Relaxed point defects in MoFe3B4 (Pmmn)

Each is one defect in a periodic cell, named by the atoms that it adds and removes. Nearby atoms may have rearranged, and its site needn't be the most stable one. Unless it was free, the lattice is the bulk crystal's, which may come from another functional.

Cu in place of one Mo atom (B128CuFe96Mo31, net moment 1.3 μB), relaxed in r2SCAN:
256
Lattice="0 -11.8844 0 5.9874 -17.8266 0 0 0 31.4103" pbc="T T T"
Mo 3.742 -20.055 0.936
Mo 3.758 -17.084 0.938
Mo 3.742 -14.113 0.936
Cu 0.748 -11.142 0.946
Mo 3.726 -11.142 0.938
Mo 0.748 -8.159 0.911
Mo 0.748 -5.199 0.939
Mo 0.748 -2.24 0.911
B 5.251 -27.501 1.691
B 5.236 -24.513 1.722
B 5.236 -21.539 1.722
B 2.248 -18.571 1.722
B 5.251 -18.551 1.691
B 2.248 -15.597 1.722
B 2.233 -12.609 1.691
B 2.233 -9.674 1.691
B 5.249 -26.013 2.702
B 5.236 -23.026 2.725
B 5.249 -20.039 2.702
B 2.249 -17.084 2.725
B 5.253 -17.084 2.697
B 2.236 -14.097 2.702
B 2.231 -11.142 2.697
B 2.236 -8.186 2.702
Fe 3.744 -21.535 3.3
Fe 3.74 -18.575 3.3
Fe 3.74 -15.593 3.3
Fe 0.748 -12.615 3.267
Fe 3.744 -12.632 3.3
Fe 0.748 -9.668 3.267
Fe 0.748 -6.705 3.298
Fe 0.748 -3.694 3.298
Fe 5.235 -25.995 4.875
Fe 5.237 -23.026 4.877
Fe 5.235 -20.057 4.875
Fe 2.247 -17.084 4.877
Fe 5.237 -17.084 4.862
Fe 2.25 -14.115 4.875
Fe 2.247 -11.142 4.862
Fe 2.25 -8.168 4.875
B 0.748 -12.626 5.448
B 0.748 -9.657 5.448
B 3.742 -21.542 5.472
B 3.743 -18.568 5.472
B 3.743 -15.599 5.472
B 3.742 -12.626 5.472
B 0.748 -6.683 5.471
B 0.748 -3.716 5.471
B 0.748 -11.142 6.445
B 3.742 -20.055 6.459
B 3.746 -17.084 6.455
B 0.748 -14.109 6.45
B 3.742 -14.113 6.459
B 3.738 -11.142 6.455
B 0.748 -8.174 6.45
B 0.748 -5.199 6.457
Fe 5.244 -27.483 7.059
Fe 5.24 -24.514 7.062
Fe 5.24 -21.538 7.062
Fe 5.244 -18.569 7.059
Fe 2.245 -15.596 7.062
Fe 2.241 -12.627 7.059
Fe 2.241 -9.657 7.059
Fe 2.245 -6.687 7.062
Fe 3.742 -20.055 8.627
Fe 3.744 -17.084 8.627
Fe 3.742 -14.113 8.627
Fe 0.748 -11.142 8.624
Fe 3.74 -11.142 8.627
Fe 0.748 -8.171 8.626
Fe 0.748 -5.199 8.627
Fe 0.748 -2.227 8.626
B 5.239 -24.512 9.234
B 5.239 -21.54 9.234
B 5.239 -18.569 9.233
B 2.246 -15.598 9.234
B 5.239 -15.598 9.233
B 2.245 -12.627 9.233
B 2.245 -9.656 9.233
B 2.246 -6.685 9.234
B 5.239 -25.997 10.22
B 5.239 -23.026 10.22
B 5.239 -20.055 10.22
B 2.245 -17.084 10.22
B 5.24 -17.084 10.22
B 2.245 -14.113 10.22
B 2.244 -11.142 10.22
B 2.245 -8.171 10.22
Fe 3.742 -21.541 10.815
Fe 3.743 -18.569 10.815
Fe 3.743 -15.598 10.815
Fe 0.748 -12.627 10.816
Fe 3.742 -12.627 10.815
Fe 0.748 -9.656 10.816
Fe 0.748 -6.685 10.816
Fe 0.748 -3.714 10.816
Fe 5.239 -25.997 12.401
Fe 5.239 -23.026 12.402
Fe 5.239 -20.055 12.401
Fe 2.245 -17.084 12.402
Fe 5.239 -17.084 12.401
Fe 2.245 -14.113 12.401
Fe 2.245 -11.142 12.401
Fe 2.245 -8.17 12.401
B 3.742 -21.54 12.988
B 3.742 -18.569 12.988
B 3.742 -15.598 12.988
B 0.748 -12.627 12.987
B 3.742 -12.627 12.988
B 0.748 -9.656 12.987
B 0.748 -6.685 12.987
B 0.748 -3.714 12.987
B 3.742 -20.055 13.992
B 3.742 -17.084 13.992
B 3.742 -14.113 13.992
B 0.748 -11.142 13.992
B 3.742 -11.142 13.992
B 0.748 -8.17 13.992
B 0.748 -5.199 13.992
B 0.748 -2.228 13.992
Mo 5.239 -24.511 14.776
Mo 5.239 -21.541 14.776
Mo 5.239 -18.569 14.775
Mo 2.245 -15.598 14.776
Mo 5.239 -15.598 14.775
Mo 2.245 -12.627 14.775
Mo 2.245 -9.656 14.775
Mo 2.245 -6.685 14.776
Mo 3.742 -20.055 16.631
Mo 3.742 -17.084 16.631
Mo 3.742 -14.113 16.631
Mo 0.748 -11.142 16.631
Mo 3.742 -11.142 16.631
Mo 0.748 -8.17 16.632
Mo 0.748 -5.199 16.631
Mo 0.748 -2.228 16.632
B 5.239 -24.512 17.415
B 5.239 -21.54 17.415
B 5.239 -18.569 17.415
B 2.245 -15.598 17.415
B 5.239 -15.598 17.415
B 2.245 -12.627 17.415
B 2.245 -9.656 17.415
B 2.245 -6.685 17.415
B 5.239 -25.997 18.419
B 5.239 -23.026 18.419
B 5.239 -20.055 18.419
B 2.245 -17.084 18.419
B 5.239 -17.084 18.419
B 2.245 -14.113 18.419
B 2.245 -11.142 18.419
B 2.245 -8.17 18.419
Fe 3.742 -21.541 19.006
Fe 3.742 -18.569 19.006
Fe 3.742 -15.598 19.006
Fe 0.748 -12.627 19.006
Fe 3.742 -12.627 19.006
Fe 0.748 -9.656 19.006
Fe 0.748 -6.685 19.006
Fe 0.748 -3.714 19.006
Fe 5.238 -25.997 20.592
Fe 5.238 -23.026 20.592
Fe 5.238 -20.055 20.592
Fe 2.246 -17.084 20.592
Fe 5.238 -17.084 20.592
Fe 2.246 -14.113 20.592
Fe 2.246 -11.142 20.592
Fe 2.246 -8.17 20.592
B 3.742 -21.54 21.188
B 3.742 -18.569 21.188
B 3.742 -15.598 21.188
B 0.748 -12.627 21.187
B 3.742 -12.627 21.188
B 0.748 -9.656 21.187
B 0.748 -6.685 21.187
B 0.748 -3.714 21.187
B 3.742 -20.055 22.174
B 3.742 -17.084 22.175
B 3.742 -14.113 22.174
B 0.748 -11.142 22.173
B 3.742 -11.142 22.175
B 0.748 -8.171 22.173
B 0.748 -5.199 22.173
B 0.748 -2.228 22.173
Fe 5.24 -27.482 22.781
Fe 5.239 -24.512 22.781
Fe 5.239 -21.54 22.781
Fe 5.24 -18.57 22.781
Fe 2.245 -15.598 22.781
Fe 2.244 -12.628 22.781
Fe 2.244 -9.656 22.781
Fe 2.245 -6.685 22.781
Fe 3.742 -20.055 24.348
Fe 3.743 -17.084 24.348
Fe 3.742 -14.113 24.348
Fe 0.748 -11.142 24.347
Fe 3.741 -11.142 24.348
Fe 0.748 -8.171 24.348
Fe 0.748 -5.199 24.345
Fe 0.748 -2.228 24.348
B 5.238 -24.512 24.954
B 5.238 -21.54 24.954
B 2.246 -18.57 24.954
B 5.238 -18.57 24.955
B 2.246 -15.598 24.954
B 5.238 -15.598 24.955
B 2.246 -12.627 24.955
B 2.246 -9.656 24.955
B 5.24 -25.997 25.942
B 5.238 -23.026 25.936
B 5.24 -20.055 25.942
B 2.246 -17.084 25.936
B 5.24 -17.084 25.94
B 2.244 -14.113 25.942
B 2.244 -11.142 25.94
B 2.244 -8.17 25.942
Fe 3.743 -21.54 26.539
Fe 3.742 -18.57 26.539
Fe 3.742 -15.598 26.539
Fe 0.748 -12.627 26.537
Fe 3.743 -12.628 26.539
Fe 0.748 -9.656 26.537
Fe 0.748 -6.681 26.534
Fe 0.748 -3.718 26.534
Fe 5.235 -25.99 28.122
Fe 5.239 -23.026 28.118
Fe 5.235 -20.062 28.122
Fe 2.246 -17.084 28.118
Fe 5.234 -17.084 28.12
Fe 2.249 -14.119 28.122
Fe 2.25 -11.142 28.12
Fe 2.249 -8.164 28.122
B 3.737 -21.538 28.719
B 3.747 -18.572 28.719
B 3.747 -15.595 28.719
B 0.748 -12.631 28.704
B 3.737 -12.63 28.719
B 0.748 -9.652 28.704
B 0.748 -6.684 28.702
B 0.748 -3.715 28.702
B 3.744 -23.026 29.717
B 3.742 -20.055 29.737
B 3.74 -17.084 29.717
B 0.748 -14.111 29.715
B 3.742 -14.113 29.737
B 0.748 -11.142 29.673
B 0.748 -8.172 29.715
B 0.748 -5.199 29.707
Mo 5.244 -27.492 30.495
Mo 5.245 -24.507 30.49
Mo 5.245 -21.545 30.49
Mo 5.244 -18.56 30.495
Mo 2.239 -15.603 30.49
Mo 2.24 -12.618 30.495
Mo 2.24 -9.666 30.495
Mo 2.239 -6.68 30.49

Cu in place of one Fe atom (B128CuFe95Mo32, net moment 2.8 μB), relaxed in r2SCAN:
256
Lattice="0 -11.8844 0 5.9874 -17.8266 0 0 0 31.4103" pbc="T T T"
Mo 3.742 -20.051 0.92
Mo 3.742 -17.087 0.92
Mo 0.748 -14.107 0.921
Mo 3.742 -14.109 0.92
Mo 0.748 -11.134 0.944
Mo 3.742 -11.145 0.92
Mo 0.748 -8.178 0.944
Mo 0.748 -5.205 0.921
B 5.239 -24.513 1.708
B 5.242 -21.54 1.696
B 5.239 -18.567 1.708
B 2.243 -15.598 1.696
B 5.23 -15.598 1.72
B 2.245 -12.625 1.708
B 2.254 -9.656 1.72
B 2.245 -6.687 1.708
B 5.216 -25.988 2.72
B 5.24 -23.023 2.707
B 5.24 -20.058 2.707
B 2.244 -17.08 2.707
B 5.216 -17.093 2.72
B 2.244 -14.116 2.707
B 2.268 -11.15 2.72
B 2.268 -8.162 2.72
Fe 3.758 -21.54 3.291
Fe 3.742 -18.569 3.289
Fe 3.726 -15.598 3.291
Fe 0.748 -12.651 3.3
Fe 3.742 -12.627 3.289
Fe 0.748 -6.661 3.3
Fe 0.748 -3.714 3.291
Cu 0.748 -9.656 3.369
Fe 5.223 -25.979 4.89
Fe 5.239 -23.031 4.883
Fe 5.239 -20.05 4.883
Fe 2.245 -17.089 4.883
Fe 5.223 -17.102 4.89
Fe 2.245 -14.108 4.883
Fe 2.261 -11.159 4.89
Fe 2.261 -8.153 4.89
B 3.733 -21.54 5.463
B 3.742 -18.569 5.473
B 3.751 -15.598 5.463
B 0.748 -12.622 5.472
B 3.742 -12.627 5.473
B 0.748 -9.656 5.503
B 0.748 -6.69 5.472
B 0.748 -3.714 5.471
B 3.74 -20.056 6.461
B 3.744 -17.082 6.461
B 3.744 -14.114 6.461
B 0.748 -11.142 6.453
B 3.74 -11.14 6.461
B 0.748 -8.17 6.453
B 0.748 -5.198 6.459
B 0.748 -2.23 6.459
Fe 5.239 -24.504 7.073
Fe 5.237 -21.54 7.066
Fe 2.245 -18.562 7.073
Fe 5.239 -18.576 7.073
Fe 2.247 -15.598 7.066
Fe 5.237 -15.598 7.071
Fe 2.245 -12.634 7.073
Fe 2.247 -9.656 7.071
Fe 3.741 -20.054 8.632
Fe 3.743 -17.085 8.632
Fe 3.743 -14.112 8.632
Fe 0.748 -11.142 8.632
Fe 3.741 -11.143 8.632
Fe 0.748 -8.17 8.632
Fe 0.748 -5.2 8.631
Fe 0.748 -2.228 8.631
B 5.239 -24.511 9.242
B 5.238 -21.54 9.24
B 5.239 -18.57 9.242
B 2.246 -15.598 9.24
B 5.239 -15.598 9.241
B 2.245 -12.628 9.242
B 2.245 -9.656 9.241
B 2.245 -6.684 9.242
B 5.239 -25.997 10.226
B 5.239 -23.025 10.227
B 5.239 -20.056 10.227
B 2.245 -17.083 10.227
B 5.239 -17.084 10.226
B 2.245 -14.113 10.227
B 2.245 -11.142 10.226
B 2.245 -8.17 10.226
Fe 3.742 -21.54 10.82
Fe 3.742 -18.569 10.821
Fe 3.743 -15.598 10.82
Fe 0.748 -12.627 10.82
Fe 3.742 -12.627 10.821
Fe 0.748 -9.656 10.82
Fe 0.748 -6.685 10.82
Fe 0.748 -3.714 10.82
Fe 5.239 -25.997 12.406
Fe 5.239 -23.026 12.406
Fe 5.239 -20.055 12.406
Fe 2.245 -17.084 12.406
Fe 5.239 -17.084 12.406
Fe 2.245 -14.113 12.406
Fe 2.246 -11.142 12.406
Fe 2.246 -8.17 12.406
B 3.742 -21.54 12.991
B 3.742 -18.569 12.991
B 3.742 -15.598 12.991
B 0.748 -12.627 12.991
B 3.742 -12.627 12.991
B 0.748 -9.656 12.99
B 0.748 -6.685 12.991
B 0.748 -3.714 12.991
B 3.742 -20.055 13.995
B 3.742 -17.084 13.995
B 3.742 -14.113 13.995
B 0.748 -11.141 13.995
B 3.742 -11.142 13.995
B 0.748 -8.171 13.995
B 0.748 -5.199 13.995
B 0.748 -2.228 13.995
Mo 5.239 -24.511 14.778
Mo 5.239 -21.54 14.779
Mo 5.239 -18.569 14.778
Mo 2.245 -15.598 14.779
Mo 5.239 -15.598 14.778
Mo 2.245 -12.627 14.778
Mo 2.245 -9.656 14.778
Mo 2.245 -6.685 14.778
Mo 3.742 -20.055 16.631
Mo 3.742 -17.084 16.631
Mo 3.742 -14.113 16.631
Mo 0.748 -11.142 16.631
Mo 3.742 -11.142 16.631
Mo 0.748 -8.17 16.631
Mo 0.748 -5.2 16.631
Mo 0.748 -2.228 16.631
B 5.239 -24.512 17.415
B 5.239 -21.54 17.415
B 5.239 -18.569 17.415
B 2.245 -15.598 17.415
B 5.239 -15.598 17.415
B 2.245 -12.627 17.415
B 2.245 -9.656 17.415
B 2.245 -6.685 17.415
B 5.239 -25.997 18.419
B 5.239 -23.026 18.419
B 5.239 -20.055 18.419
B 2.245 -17.084 18.419
B 5.239 -17.084 18.419
B 2.245 -14.113 18.419
B 2.245 -11.142 18.419
B 2.245 -8.171 18.419
Fe 3.742 -21.54 19.004
Fe 3.742 -18.569 19.004
Fe 3.742 -15.598 19.004
Fe 0.748 -12.627 19.004
Fe 3.742 -12.627 19.004
Fe 0.748 -9.656 19.004
Fe 0.748 -6.685 19.004
Fe 0.748 -3.714 19.004
Fe 5.239 -25.997 20.589
Fe 5.239 -23.026 20.589
Fe 5.239 -20.055 20.589
Fe 2.245 -17.084 20.589
Fe 5.239 -17.084 20.589
Fe 2.245 -14.113 20.589
Fe 2.245 -11.142 20.589
Fe 2.245 -8.171 20.589
B 3.742 -21.54 21.183
B 3.742 -18.569 21.183
B 3.742 -15.598 21.183
B 0.748 -12.627 21.183
B 3.742 -12.627 21.183
B 0.748 -9.656 21.184
B 0.748 -6.685 21.183
B 0.748 -3.714 21.183
B 3.742 -20.055 22.169
B 3.742 -17.084 22.169
B 3.742 -14.113 22.169
B 0.748 -11.142 22.169
B 3.742 -11.142 22.169
B 0.748 -8.171 22.169
B 0.748 -5.199 22.169
B 0.748 -2.228 22.169
Fe 5.239 -24.512 22.776
Fe 5.239 -21.54 22.776
Fe 5.239 -18.569 22.776
Fe 2.245 -15.598 22.776
Fe 5.239 -15.598 22.776
Fe 2.245 -12.627 22.776
Fe 2.245 -9.656 22.776
Fe 2.245 -6.685 22.776
Fe 3.742 -20.055 24.341
Fe 3.743 -17.084 24.341
Fe 3.743 -14.113 24.341
Fe 0.748 -11.141 24.341
Fe 3.742 -11.142 24.341
Fe 0.748 -8.171 24.341
Fe 0.748 -5.2 24.34
Fe 0.748 -2.228 24.34
B 5.239 -24.512 24.948
B 5.239 -21.54 24.947
B 5.239 -18.569 24.948
B 2.246 -15.598 24.947
B 5.239 -15.598 24.949
B 2.245 -12.627 24.948
B 2.245 -9.656 24.949
B 2.245 -6.685 24.948
B 5.239 -25.997 25.935
B 5.239 -23.026 25.932
B 5.239 -20.055 25.932
B 2.246 -17.084 25.932
B 5.239 -17.084 25.935
B 2.246 -14.113 25.932
B 2.246 -11.141 25.935
B 2.246 -8.171 25.935
Fe 3.743 -21.54 26.528
Fe 3.742 -18.569 26.528
Fe 3.742 -15.598 26.528
Fe 0.748 -12.628 26.528
Fe 3.742 -12.627 26.528
Fe 0.748 -9.656 26.529
Fe 0.748 -6.685 26.528
Fe 0.748 -3.714 26.527
Fe 5.24 -25.998 28.115
Fe 5.24 -23.026 28.111
Fe 5.24 -20.055 28.111
Fe 2.244 -17.084 28.111
Fe 5.24 -17.083 28.115
Fe 2.244 -14.113 28.111
Fe 2.244 -11.141 28.115
Fe 2.244 -8.172 28.115
B 3.74 -21.54 28.698
B 3.742 -18.569 28.696
B 3.744 -15.598 28.698
B 0.748 -12.625 28.7
B 3.742 -12.627 28.696
B 0.748 -9.656 28.701
B 0.748 -6.687 28.7
B 0.748 -3.714 28.696
B 3.744 -23.026 29.701
B 3.744 -20.055 29.701
B 3.741 -17.084 29.701
B 3.741 -14.113 29.701
B 0.748 -11.14 29.706
B 0.748 -8.172 29.706
B 0.748 -5.2 29.701
B 0.748 -2.228 29.701
Mo 5.237 -24.51 30.482
Mo 5.242 -21.54 30.484
Mo 2.247 -18.568 30.482
Mo 5.237 -18.571 30.482
Mo 2.242 -15.598 30.484
Mo 5.238 -15.598 30.492
Mo 2.247 -12.629 30.482
Mo 2.247 -9.656 30.492

Cu in place of one B atom (B127CuFe96Mo32, net moment 0.7 μB), relaxed in r2SCAN:
256
Lattice="0 -11.8844 0 5.9874 -17.8266 0 0 0 31.4103" pbc="T T T"
Mo 3.746 -23.028 0.905
Mo 3.746 -20.053 0.905
Mo 3.738 -17.086 0.905
Mo 3.738 -14.111 0.905
Mo 0.748 -11.159 0.878
Mo 0.748 -8.154 0.878
Mo 0.748 -5.196 0.913
Mo 0.748 -2.232 0.913
B 5.242 -24.51 1.688
B 5.24 -21.54 1.697
B 5.242 -18.571 1.688
B 2.245 -15.598 1.697
B 5.228 -15.598 1.659
B 2.243 -12.629 1.688
B 2.256 -9.656 1.659
B 2.243 -6.683 1.688
B 5.246 -26 2.682
B 5.24 -23.025 2.701
B 5.24 -20.056 2.701
B 2.244 -17.083 2.701
B 5.246 -17.081 2.682
B 2.244 -14.114 2.701
B 2.238 -11.139 2.682
B 2.238 -8.173 2.682
Fe 0.748 -9.656 3.115
Fe 3.734 -21.54 3.289
Fe 3.742 -18.569 3.273
Fe 3.75 -15.598 3.289
Fe 0.748 -12.625 3.29
Fe 3.742 -12.627 3.273
Fe 0.748 -6.687 3.29
Fe 0.748 -3.714 3.293
Fe 5.149 -25.874 4.847
Fe 5.149 -17.207 4.847
Fe 2.336 -11.265 4.847
Fe 2.336 -8.047 4.847
Fe 5.235 -23.017 4.884
Fe 5.235 -20.064 4.884
Fe 2.249 -17.074 4.884
Fe 2.249 -14.122 4.884
Cu 0.748 -9.656 5.378
B 3.717 -21.54 5.472
B 3.742 -18.569 5.507
B 3.767 -15.598 5.472
B 0.748 -12.63 5.481
B 3.742 -12.627 5.507
B 0.748 -6.682 5.481
B 0.748 -3.714 5.48
B 3.748 -23.018 6.479
B 3.748 -20.063 6.479
B 3.736 -17.076 6.479
B 3.736 -14.121 6.479
B 0.748 -5.194 6.464
B 0.748 -2.234 6.464
B 0.748 -11.228 6.564
B 0.748 -8.085 6.564
Fe 5.235 -24.492 7.097
Fe 5.239 -21.54 7.082
Fe 2.25 -18.55 7.097
Fe 5.235 -18.589 7.097
Fe 2.245 -15.598 7.082
Fe 5.17 -15.598 7.146
Fe 2.25 -12.646 7.097
Fe 2.314 -9.656 7.146
Fe 3.741 -20.057 8.659
Fe 3.743 -17.082 8.659
Fe 3.743 -14.114 8.659
Fe 0.748 -11.139 8.665
Fe 3.741 -11.14 8.659
Fe 0.748 -8.174 8.665
Fe 0.748 -5.195 8.65
Fe 0.748 -2.233 8.65
B 5.246 -27.483 9.28
B 5.243 -24.513 9.263
B 5.239 -21.54 9.26
B 5.243 -18.568 9.263
B 2.245 -15.598 9.26
B 2.241 -12.626 9.263
B 2.238 -9.656 9.28
B 2.241 -6.686 9.263
B 5.241 -23.026 10.248
B 5.241 -20.055 10.248
B 2.243 -17.084 10.248
B 2.243 -14.113 10.248
B 5.24 -25.994 10.256
B 5.24 -17.087 10.256
B 2.244 -11.145 10.256
B 2.244 -8.167 10.256
Fe 3.744 -21.54 10.843
Fe 3.742 -18.569 10.84
Fe 3.74 -15.598 10.843
Fe 0.748 -12.634 10.844
Fe 3.742 -12.627 10.84
Fe 0.748 -6.678 10.844
Fe 0.748 -3.714 10.838
Fe 0.748 -9.656 10.85
Fe 5.24 -25.997 12.426
Fe 5.239 -23.026 12.424
Fe 5.239 -20.055 12.424
Fe 2.246 -17.084 12.424
Fe 5.24 -17.084 12.426
Fe 2.246 -14.112 12.424
Fe 2.244 -11.142 12.426
Fe 2.244 -8.17 12.426
B 3.742 -21.54 13.007
B 3.742 -18.569 13.006
B 3.742 -15.598 13.007
B 0.748 -12.627 13.008
B 3.742 -12.627 13.006
B 0.748 -9.656 13.011
B 0.748 -6.685 13.008
B 0.748 -3.714 13.005
B 3.742 -20.055 14.01
B 3.742 -17.084 14.01
B 3.742 -14.113 14.01
B 0.748 -11.142 14.013
B 3.742 -11.142 14.01
B 0.748 -8.17 14.013
B 0.748 -5.199 14.01
B 0.748 -2.229 14.01
Mo 5.239 -24.511 14.793
Mo 5.239 -21.54 14.792
Mo 5.239 -18.57 14.793
Mo 2.245 -15.598 14.792
Mo 5.238 -15.598 14.793
Mo 2.245 -12.628 14.793
Mo 2.246 -9.656 14.793
Mo 2.245 -6.684 14.793
Mo 3.742 -20.055 16.64
Mo 3.742 -17.084 16.64
Mo 3.742 -14.113 16.64
Mo 0.748 -11.142 16.64
Mo 3.742 -11.142 16.64
Mo 0.748 -8.17 16.64
Mo 0.748 -5.199 16.64
Mo 0.748 -2.228 16.64
B 5.239 -24.512 17.421
B 5.239 -21.54 17.421
B 5.239 -18.569 17.421
B 2.245 -15.598 17.421
B 5.239 -15.598 17.421
B 2.245 -12.627 17.421
B 2.245 -9.656 17.421
B 2.245 -6.685 17.421
B 5.239 -25.997 18.425
B 5.239 -23.026 18.425
B 5.239 -20.055 18.425
B 2.245 -17.084 18.425
B 5.239 -17.084 18.425
B 2.245 -14.113 18.425
B 2.245 -11.142 18.425
B 2.245 -8.171 18.425
Fe 3.742 -21.54 19.007
Fe 3.742 -18.569 19.007
Fe 3.742 -15.598 19.007
Fe 0.748 -12.627 19.007
Fe 3.742 -12.627 19.007
Fe 0.748 -9.656 19.007
Fe 0.748 -6.685 19.007
Fe 0.748 -3.714 19.007
Fe 5.239 -25.997 20.589
Fe 5.239 -23.026 20.589
Fe 5.239 -20.055 20.589
Fe 2.245 -17.084 20.589
Fe 5.239 -17.084 20.589
Fe 2.245 -14.113 20.589
Fe 2.245 -11.142 20.589
Fe 2.245 -8.17 20.589
B 3.742 -21.54 21.181
B 3.742 -18.569 21.181
B 3.742 -15.598 21.181
B 0.748 -12.627 21.181
B 3.742 -12.627 21.181
B 0.748 -9.656 21.181
B 0.748 -6.685 21.181
B 0.748 -3.714 21.181
B 3.742 -20.055 22.166
B 3.742 -17.084 22.166
B 3.742 -14.113 22.166
B 0.748 -11.142 22.166
B 3.742 -11.142 22.166
B 0.748 -8.171 22.166
B 0.748 -5.199 22.166
B 0.748 -2.228 22.166
Fe 5.239 -24.512 22.771
Fe 5.239 -21.54 22.771
Fe 5.239 -18.569 22.771
Fe 2.245 -15.598 22.771
Fe 5.239 -15.598 22.771
Fe 2.245 -12.627 22.771
Fe 2.245 -9.656 22.771
Fe 2.245 -6.685 22.771
Fe 3.742 -20.055 24.333
Fe 3.742 -17.084 24.333
Fe 3.742 -14.113 24.333
Fe 0.748 -11.142 24.332
Fe 3.742 -11.142 24.333
Fe 0.748 -8.17 24.332
Fe 0.748 -5.199 24.333
Fe 0.748 -2.229 24.333
B 5.239 -24.511 24.938
B 5.239 -21.54 24.938
B 5.239 -18.57 24.938
B 2.245 -15.598 24.938
B 5.239 -15.598 24.937
B 2.245 -12.627 24.938
B 2.246 -9.656 24.937
B 2.245 -6.685 24.938
B 5.239 -25.997 25.922
B 5.239 -23.026 25.923
B 5.239 -20.055 25.923
B 2.245 -17.084 25.923
B 5.239 -17.084 25.922
B 2.245 -14.113 25.923
B 2.245 -11.142 25.922
B 2.245 -8.17 25.922
Fe 3.742 -21.54 26.515
Fe 3.742 -18.569 26.515
Fe 3.743 -15.598 26.515
Fe 0.748 -12.627 26.515
Fe 3.742 -12.627 26.515
Fe 0.748 -9.656 26.514
Fe 0.748 -6.685 26.515
Fe 0.748 -3.714 26.516
Fe 5.239 -25.998 28.096
Fe 5.238 -23.026 28.098
Fe 5.238 -20.055 28.098
Fe 2.246 -17.083 28.098
Fe 5.239 -17.083 28.096
Fe 2.246 -14.113 28.098
Fe 2.245 -11.141 28.096
Fe 2.245 -8.171 28.096
B 3.744 -21.54 28.679
B 3.742 -18.569 28.679
B 3.741 -15.598 28.679
B 0.748 -12.628 28.678
B 3.742 -12.627 28.679
B 0.748 -9.656 28.678
B 0.748 -6.684 28.678
B 0.748 -3.714 28.681
B 3.741 -20.055 29.683
B 3.743 -17.083 29.683
B 3.743 -14.113 29.683
B 0.748 -11.143 29.681
B 3.741 -11.141 29.683
B 0.748 -8.17 29.681
B 0.748 -5.199 29.684
B 0.748 -2.229 29.684
Mo 5.239 -24.511 30.464
Mo 5.238 -21.54 30.467
Mo 5.239 -18.57 30.464
Mo 2.247 -15.598 30.467
Mo 5.239 -15.598 30.464
Mo 2.245 -12.628 30.464
Mo 2.245 -9.656 30.464
Mo 2.245 -6.685 30.464
